Relaxed surfaces of NbHf2GaO8 (I-42m)

Miller indices refer to the conventional cell with roughly a = 5.0 Å, c = 10.2 Å. A slab's termination, or an adsorbate's site, needn't be the most stable one. Unless it was free, the lattice is the bulk crystal's, which may come from another functional.

A (001) slab (3 Ga, 6 Hf, 3 Nb and 24 O atoms), relaxed in PBEsol with the first 16 atoms held:
36
Lattice="4.9686 0 0 0 4.9686 0 0 0 29.6116" pbc="T T F"
O 3.98 0.989 11.917
O 0.989 3.98 11.917
O 1.334 1.334 12.597
O 3.635 3.635 12.597
Nb 0 0 13.511
Ga 2.484 2.484 13.511
O 3.635 1.334 14.425
O 1.334 3.635 14.425
O 0.989 0.989 15.105
O 3.98 3.98 15.105
Hf 2.484 0 16.06
Hf 0 2.484 16.06
O 3.473 1.495 17.014
O 1.495 3.473 17.014
O 1.15 1.15 17.695
O 3.818 3.818 17.695
O 1.322 1.322 7.516
O 3.646 3.646 7.516
Ga 0 0 8.177
Nb 2.484 2.484 8.457
O 3.84 1.128 9.152
O 1.128 3.84 9.152
O 1.517 1.517 10.083
O 3.451 3.451 10.083
Hf 2.484 0 10.971
Hf 0 2.484 10.971
Ga 0 0 18.617
Nb 2.484 2.484 18.611
O 3.79 1.179 19.476
O 1.179 3.79 19.476
O 1.44 1.44 20.275
O 3.529 3.529 20.275
Hf 2.484 0 21.175
Hf 0 2.484 21.175
O 3.814 1.155 22.124
O 1.155 3.814 22.124

A (100) slab (5 Ga, 10 Hf, 5 Nb and 40 O atoms), relaxed in PBEsol:
60
Lattice="4.9686 0 0 0 10.1945 0 0 0 27.2378" pbc="T T F"
O 3.767 0.981 7.616
O 1.201 9.214 7.616
O 3.914 3.831 7.69
O 1.055 6.364 7.69
Ga 0 5.097 8.494
Nb 0 0 8.603
Hf 2.848 2.588 8.715
Hf 2.12 7.607 8.715
O 1.025 1.544 9.352
O 3.943 8.65 9.352
O 1.361 4.137 9.523
O 3.608 6.057 9.523
O 3.637 1.071 10.119
O 1.332 9.123 10.119
O 3.646 3.583 10.273
O 1.323 6.612 10.273
Nb 2.484 5.097 11.045
Ga 2.484 0 11.103
Hf 0.07 2.387 11.122
Hf 4.898 7.807 11.122
O 1.481 3.516 12.004
O 3.488 6.679 12.004
O 1.268 0.891 12.166
O 3.7 9.304 12.166
O 3.735 4.194 12.573
O 1.234 6.001 12.573
O 3.973 1.604 12.712
O 0.995 8.591 12.712
Nb 0 0 13.619
Hf 2.484 2.729 13.619
Ga 0 5.097 13.619
Hf 2.484 7.466 13.619
O 0.995 1.604 14.525
O 3.973 8.591 14.525
O 1.234 4.194 14.665
O 3.735 6.001 14.665
O 3.7 0.891 15.071
O 1.268 9.304 15.071
O 3.488 3.516 15.234
O 1.481 6.679 15.234
Ga 2.484 0 16.135
Hf 4.898 2.387 16.116
Hf 0.07 7.807 16.116
Nb 2.484 5.097 16.192
O 1.323 3.583 16.965
O 3.646 6.612 16.965
O 1.332 1.071 17.119
O 3.637 9.123 17.119
O 3.608 4.137 17.715
O 1.361 6.057 17.715
O 3.943 1.544 17.886
O 1.025 8.65 17.886
Hf 2.12 2.588 18.523
Hf 2.848 7.607 18.523
Nb 0 0 18.635
Ga 0 5.097 18.744
O 1.055 3.831 19.548
O 3.914 6.364 19.548
O 1.201 0.981 19.622
O 3.767 9.214 19.622

A (112) slab (4 Ga, 8 Hf, 4 Nb and 32 O atoms), relaxed in PBEsol with the first 21 atoms held:
48
Lattice="6.1908 0 0 0 7.0266 0 0 0 25.6176" pbc="T T F"
O 4.715 3.513 10.461
O 4.309 0 11.05
Nb 2.203 0 11.297
Hf 5.298 1.757 11.297
Ga 2.203 3.513 11.297
Hf 5.298 5.27 11.297
O 2.955 1.887 11.816
O 2.955 5.14 11.816
O 0.528 3.513 12.118
O 0.38 0 12.332
O 5.088 2.115 13.285
O 5.088 4.912 13.285
O 2.722 0 13.354
O 2.315 3.513 13.943
Ga 0.209 0 14.19
Hf 3.305 1.757 14.19
Nb 0.209 3.513 14.19
Hf 3.305 5.27 14.19
O 0.962 1.627 14.709
O 0.962 5.4 14.709
O 4.724 0 15.011
O 2.996 2.189 7.522
O 2.996 4.838 7.522
O 0.61 0 7.563
O 0.043 3.513 7.832
Hf 1.112 1.751 8.385
Nb 4.037 3.513 8.399
Hf 1.112 5.276 8.385
Ga 4.287 0 8.718
O 5.057 1.605 8.952
O 5.057 5.421 8.952
O 2.546 0 9.252
O 2.23 3.513 9.466
O 0.907 1.386 10.388
O 0.907 5.641 10.388
O 4.522 3.513 15.223
O 0.642 3.513 16.114
O 3.067 1.361 16.193
O 3.067 5.666 16.193
Hf 1.312 1.862 16.974
Hf 1.312 5.164 16.974
Nb 4.542 0 17.145
Ga 4.321 3.513 17.125
O 0.57 0 17.257
O 5.312 1.929 17.5
O 5.312 5.097 17.5
O 2.471 3.513 17.792
O 3.392 0 18.459

A (114) slab (5 Ga, 10 Hf, 5 Nb and 40 O atoms), relaxed in PBEsol with the first 18 atoms held:
60
Lattice="7.0266 0 0 3.5133 8.6808 0 0 0 24.2835" pbc="T T F"
Hf 1.757 0.075 10.594
Hf 5.27 0.075 10.594
Nb 3.513 2.993 11.626
Ga 7.027 2.993 11.626
O 7.027 5.641 11.674
O 7.027 1.14 11.842
O 3.513 0.93 11.994
O 3.513 5.061 12.095
O 1.627 3.53 12.366
O 5.4 3.53 12.366
O 4.912 7.894 12.399
O 9.141 7.894 12.399
Hf 5.27 5.912 12.657
Hf 8.783 5.912 12.657
Ga 3.513 0.149 13.689
Nb 7.027 0.149 13.689
O 3.513 2.797 13.737
O 7.027 6.977 13.905
O 1.7 0.478 6.665
O 5.327 0.478 6.665
Ga 3.513 0.498 7.144
Nb 7.027 0.19 7.396
O 7.027 7.291 7.434
O 7.027 2.343 7.669
O 3.513 7.052 7.666
O 3.513 2.283 7.757
O 5.654 5.061 8.204
O 8.399 5.061 8.204
Hf 1.681 3.16 8.616
Hf 5.346 3.16 8.616
Nb 7.027 6.247 8.89
Ga 3.513 6.012 9.231
O 7.027 0.313 9.4
O 3.513 4.158 9.644
O 7.027 8.312 9.679
O 7.027 3.525 9.87
O 5.088 6.75 10.031
O 8.965 6.75 10.031
O 2.173 2.076 10.267
O 4.853 2.076 10.267
O 7.027 2.058 14.337
O 3.513 6.984 14.286
O 5.605 5.052 14.409
O 8.448 5.052 14.409
O 1.874 0.425 14.65
O 5.152 0.425 14.65
Hf 1.828 3.139 14.959
Hf 5.199 3.139 14.959
Nb 7.027 5.89 15.689
O 3.513 4.237 15.834
Ga 3.513 6.045 15.924
O 7.027 4.137 16.188
O 5.327 6.675 16.384
O 8.726 6.675 16.384
O 1.905 2.156 16.64
O 5.121 2.156 16.64
Hf 1.801 0.236 16.758
Hf 5.225 0.236 16.758
O 3.513 8.562 17.423
O 7.027 8.514 17.591
